Relaxed structures from a DFT study of NiCp2 adsorbed on bare Ir(111)

They can include metastable forms and reference structures, such as a clean host or a free molecule. Learned potentials proposed many of the starting structures, and made any amorphous part.

A slab (C10H10Ir64Ni, net moment 1.1 μB), relaxed in r2SCAN+rVV10 with the first 32 atoms held:
85
Lattice="10.8437 0 0 -5.4218 9.3909 0 0 0 28" pbc="T T F"
Ir 0 1.565 5
Ir 2.711 1.565 5
Ir 5.422 1.565 5
Ir 8.133 1.565 5
Ir -1.355 3.913 5
Ir 1.355 3.913 5
Ir 4.066 3.913 5
Ir 6.777 3.913 5
Ir -2.711 6.261 5
Ir 0 6.261 5
Ir 2.711 6.261 5
Ir 5.422 6.261 5
Ir -4.066 8.608 5
Ir -1.355 8.608 5
Ir 1.355 8.608 5
Ir 4.066 8.608 5
Ir 1.355 0.783 7.213
Ir 4.066 0.783 7.213
Ir 6.777 0.783 7.213
Ir 9.488 0.783 7.213
Ir 0 3.13 7.213
Ir 2.711 3.13 7.213
Ir 5.422 3.13 7.213
Ir 8.133 3.13 7.213
Ir -1.355 5.478 7.213
Ir 1.355 5.478 7.213
Ir 4.066 5.478 7.213
Ir 6.777 5.478 7.213
Ir -2.711 7.826 7.213
Ir 0 7.826 7.213
Ir 2.711 7.826 7.213
Ir 5.422 7.826 7.213
Ir 1.349 2.329 9.405
Ir 4.076 2.333 9.39
Ir 6.796 2.321 9.432
Ir 9.488 2.34 9.391
Ir -2.707 4.689 9.375
Ir 0.007 4.699 9.382
Ir 2.719 4.693 9.383
Ir 5.425 4.686 9.381
Ir -4.062 7.041 9.375
Ir -1.351 7.059 9.404
Ir 1.357 7.052 9.387
Ir 4.068 7.054 9.401
Ir -2.697 9.382 9.404
Ir 0.003 9.383 9.421
Ir 2.714 9.389 9.426
Ir 5.419 9.384 9.398
Ir 2.704 1.591 11.55
Ir -1.351 3.962 11.541
Ir -2.726 6.24 11.539
Ir -4.073 8.577 11.534
Ir 0.04 1.589 11.601
Ir 5.421 1.577 11.606
Ir 1.361 3.925 11.558
Ir 4.07 3.914 11.559
Ir 6.759 3.939 11.558
Ir 0.015 6.237 11.553
Ir 2.708 6.242 11.554
Ir 5.427 6.245 11.555
Ir 1.343 8.574 11.586
Ir 4.053 8.558 11.632
Ir 8.128 1.63 11.668
Ir -1.393 8.591 11.75
C 9.622 1.052 13.46
Ni 5.725 0.02 13.65
H -0.247 1.582 13.628
C 8.379 1.715 13.825
H -2.887 7.942 13.836
C 4.062 9.006 13.755
C -1.906 8.428 13.886
H 8.357 2.757 14.121
H 4.917 8.43 14.098
H 2.911 1.197 14.199
H -0.594 6.658 14.402
C 3.571 0.384 14.477
C 2.816 8.88 14.484
C 7.588 0.718 14.556
C -0.832 7.698 14.585
H 2.498 7.959 14.952
H 6.91 1.02 15.341
C 4.544 0.431 15.458
C -0.252 8.521 15.537
H 4.787 1.293 16.064
H 0.538 8.247 16.222

A slab (C10H10Ir64Ni, net moment 0.1 μB), relaxed in r2SCAN+rVV10 with the first 32 atoms held:
85
Lattice="10.8437 0 0 -5.4218 9.3909 0 0 0 28" pbc="T T F"
Ir 0 1.565 5
Ir 2.711 1.565 5
Ir 5.422 1.565 5
Ir 8.133 1.565 5
Ir -1.355 3.913 5
Ir 1.355 3.913 5
Ir 4.066 3.913 5
Ir 6.777 3.913 5
Ir -2.711 6.261 5
Ir 0 6.261 5
Ir 2.711 6.261 5
Ir 5.422 6.261 5
Ir -4.066 8.608 5
Ir -1.355 8.608 5
Ir 1.355 8.608 5
Ir 4.066 8.608 5
Ir 1.355 0.783 7.213
Ir 4.066 0.783 7.213
Ir 6.777 0.783 7.213
Ir 9.488 0.783 7.213
Ir 0 3.13 7.213
Ir 2.711 3.13 7.213
Ir 5.422 3.13 7.213
Ir 8.133 3.13 7.213
Ir -1.355 5.478 7.213
Ir 1.355 5.478 7.213
Ir 4.066 5.478 7.213
Ir 6.777 5.478 7.213
Ir -2.711 7.826 7.213
Ir 0 7.826 7.213
Ir 2.711 7.826 7.213
Ir 5.422 7.826 7.213
Ir 0.012 0.002 9.388
Ir 4.068 2.346 9.391
Ir 6.782 2.344 9.388
Ir -1.345 2.351 9.394
Ir 1.359 2.356 9.4
Ir -2.698 4.692 9.395
Ir 0.011 4.697 9.418
Ir 2.702 4.687 9.404
Ir 5.422 4.693 9.389
Ir -4.055 7.042 9.389
Ir -1.344 7.034 9.402
Ir 1.352 7.029 9.404
Ir 4.066 7.037 9.387
Ir -2.703 9.389 9.396
Ir 0.005 9.383 9.392
Ir 2.715 9.383 9.386
Ir 2.753 6.279 11.546
Ir 0.004 1.553 11.557
Ir 2.724 1.559 11.564
Ir 5.429 1.564 11.565
Ir 8.133 1.552 11.562
Ir -1.389 3.892 11.562
Ir 4.083 3.907 11.562
Ir 6.769 3.909 11.56
Ir -2.719 6.264 11.558
Ir 5.434 6.262 11.562
Ir -4.061 8.609 11.564
Ir -1.349 8.616 11.564
Ir 1.363 8.619 11.56
Ir 4.078 8.612 11.563
Ir 1.368 3.916 11.665
Ir 0.018 6.263 11.664
C 1.104 4.454 13.747
C 0.337 5.764 13.748
H 2.121 4.487 14.133
H 0.861 6.635 14.139
C 0.186 3.477 14.371
C -1.138 4.02 14.426
C -0.967 5.441 14.365
H 0.415 2.421 14.459
H -1.776 6.156 14.45
H 8.78 3.478 14.567
Ni -0.177 4.584 16.011
H 1.46 6.541 17.23
H 2.219 3.957 17.347
C 1.223 4.337 17.513
C 0.824 5.697 17.452
C -0.584 5.745 17.699
H -1.193 6.635 17.697
C 0.067 3.55 17.829
H 0.047 2.476 17.934
C -1.038 4.423 17.969
H -2.055 4.135 18.184

A slab (C10H10Ir64Ni), relaxed in rev-vdW-DF2 with the first 32 atoms held:
85
Lattice="10.9141 0 0 -5.4571 9.4519 0 0 0 28.182" pbc="T T F"
Ir 0 1.575 5.033
Ir 2.729 1.575 5.033
Ir 5.457 1.575 5.033
Ir 8.186 1.575 5.033
Ir -1.364 3.938 5.033
Ir 1.364 3.938 5.033
Ir 4.092 3.938 5.033
Ir 6.821 3.938 5.033
Ir -2.729 6.302 5.033
Ir 0 6.302 5.033
Ir 2.729 6.302 5.033
Ir 5.457 6.302 5.033
Ir -4.092 8.664 5.033
Ir -1.364 8.664 5.033
Ir 1.364 8.664 5.033
Ir 4.092 8.664 5.033
Ir 1.364 0.788 7.26
Ir 4.092 0.788 7.26
Ir 6.821 0.788 7.26
Ir 9.55 0.788 7.26
Ir 0 3.15 7.26
Ir 2.729 3.15 7.26
Ir 5.457 3.15 7.26
Ir 8.186 3.15 7.26
Ir -1.364 5.514 7.26
Ir 1.364 5.514 7.26
Ir 4.092 5.514 7.26
Ir 6.821 5.514 7.26
Ir -2.729 7.877 7.26
Ir 0 7.877 7.26
Ir 2.729 7.877 7.26
Ir 5.457 7.877 7.26
Ir -2.721 4.716 9.448
Ir 0.007 4.722 9.444
Ir 2.736 4.727 9.448
Ir 5.463 4.722 9.443
Ir -4.092 7.092 9.442
Ir -1.354 7.087 9.449
Ir 8.194 0 9.492
Ir 10.906 0.005 9.476
Ir 1.356 2.346 9.475
Ir 6.838 2.346 9.467
Ir 9.553 2.342 9.472
Ir 4.104 2.357 9.454
Ir 1.375 7.098 9.456
Ir 4.096 7.113 9.479
Ir -2.726 9.449 9.45
Ir 0.01 9.449 9.453
Ir 2.748 1.594 11.625
Ir 4.096 3.948 11.637
Ir 6.818 3.942 11.631
Ir -1.366 3.983 11.624
Ir 1.383 3.957 11.636
Ir -2.724 6.295 11.629
Ir 0.012 6.277 11.636
Ir 2.723 6.291 11.64
Ir 5.473 6.267 11.629
Ir -4.051 8.629 11.613
Ir -1.386 8.64 11.64
Ir 5.461 1.601 11.663
Ir 8.192 1.59 11.694
Ir 1.311 8.649 11.686
Ir 0.049 1.607 11.804
Ir 4.108 8.618 11.807
Ni 5.228 0.07 13.598
C 8.729 1.274 13.74
C 0.16 0.818 13.846
C -0.82 1.866 13.821
C 4.894 8.969 13.846
C 3.489 9.25 13.817
H -0.646 2.869 14.213
H 2.732 8.569 14.199
H 1.151 0.922 14.285
H 5.327 8.066 14.276
H 7.941 1.717 14.359
H 3.246 1.711 14.797
H -2.575 8.459 14.789
C 3.988 0.954 15.041
C -1.657 8.987 15.038
C 5.356 1.216 15.37
H 5.81 2.202 15.437
H -0.218 7.305 15.415
C -0.409 8.374 15.365
C 0.546 9.416 15.582
H 1.584 9.278 15.869

A slab (C10H10Ir64Ni), relaxed in vdW-DF2 with the first 32 atoms held:
85
Lattice="11.2731 0 0 -5.6365 9.7628 0 0 0 29.1088" pbc="T T F"
Ir 0 1.627 5.198
Ir 2.818 1.627 5.198
Ir 5.637 1.627 5.198
Ir 8.455 1.627 5.198
Ir -1.409 4.068 5.198
Ir 1.409 4.068 5.198
Ir 4.227 4.068 5.198
Ir 7.045 4.068 5.198
Ir -2.818 6.509 5.198
Ir 0 6.509 5.198
Ir 2.818 6.509 5.198
Ir 5.637 6.509 5.198
Ir -4.227 8.949 5.198
Ir -1.409 8.949 5.198
Ir 1.409 8.949 5.198
Ir 4.227 8.949 5.198
Ir 1.409 0.814 7.499
Ir 4.227 0.814 7.499
Ir 7.045 0.814 7.499
Ir 9.864 0.814 7.499
Ir 0 3.254 7.499
Ir 2.818 3.254 7.499
Ir 5.637 3.254 7.499
Ir 8.455 3.254 7.499
Ir -1.409 5.695 7.499
Ir 1.409 5.695 7.499
Ir 4.227 5.695 7.499
Ir 7.045 5.695 7.499
Ir -2.818 8.136 7.499
Ir 0 8.136 7.499
Ir 2.818 8.136 7.499
Ir 5.637 8.136 7.499
Ir 0.006 4.878 9.745
Ir 5.639 4.878 9.747
Ir 8.459 4.87 9.749
Ir 7.041 7.325 9.742
Ir 2.821 -0.001 9.753
Ir 5.646 -0.001 9.755
Ir 8.461 0.002 9.808
Ir 11.263 0.006 9.785
Ir 1.389 2.418 9.792
Ir 4.24 2.436 9.759
Ir 7.062 2.418 9.781
Ir 9.862 2.415 9.782
Ir 2.825 4.884 9.752
Ir -1.398 7.323 9.753
Ir 1.422 7.336 9.761
Ir 4.229 7.36 9.8
Ir 2.835 1.653 12
Ir -1.415 4.128 11.994
Ir 1.427 4.091 12.015
Ir 4.23 4.078 12.015
Ir 7.04 4.072 12.012
Ir -2.816 6.501 12.007
Ir 0.015 6.478 12.012
Ir 2.809 6.498 12.021
Ir 5.654 6.471 12.011
Ir -4.173 8.902 11.98
Ir -1.442 8.924 12.026
Ir 8.464 1.649 12.094
Ir 5.634 1.656 12.06
Ir 1.337 8.93 12.067
Ir 0.063 1.665 12.215
Ir 4.247 8.892 12.219
Ni 5.404 0.046 14.028
C 9.036 1.321 14.204
C -0.868 1.907 14.311
C 3.611 9.604 14.31
C 0.1 0.858 14.353
C 5.008 9.323 14.359
H -0.694 2.913 14.664
H 2.848 8.93 14.661
H 1.096 0.957 14.758
H 8.242 1.774 14.792
H 5.441 8.418 14.757
H 3.237 1.393 15.424
H -2.383 8.445 15.433
C 4.084 0.758 15.627
C -1.542 9.088 15.636
C 5.412 1.212 15.913
C -0.209 8.659 15.922
H 5.727 2.242 15.966
H 0.127 7.636 15.982
C 6.237 0.063 16.103
H 7.284 0.073 16.355
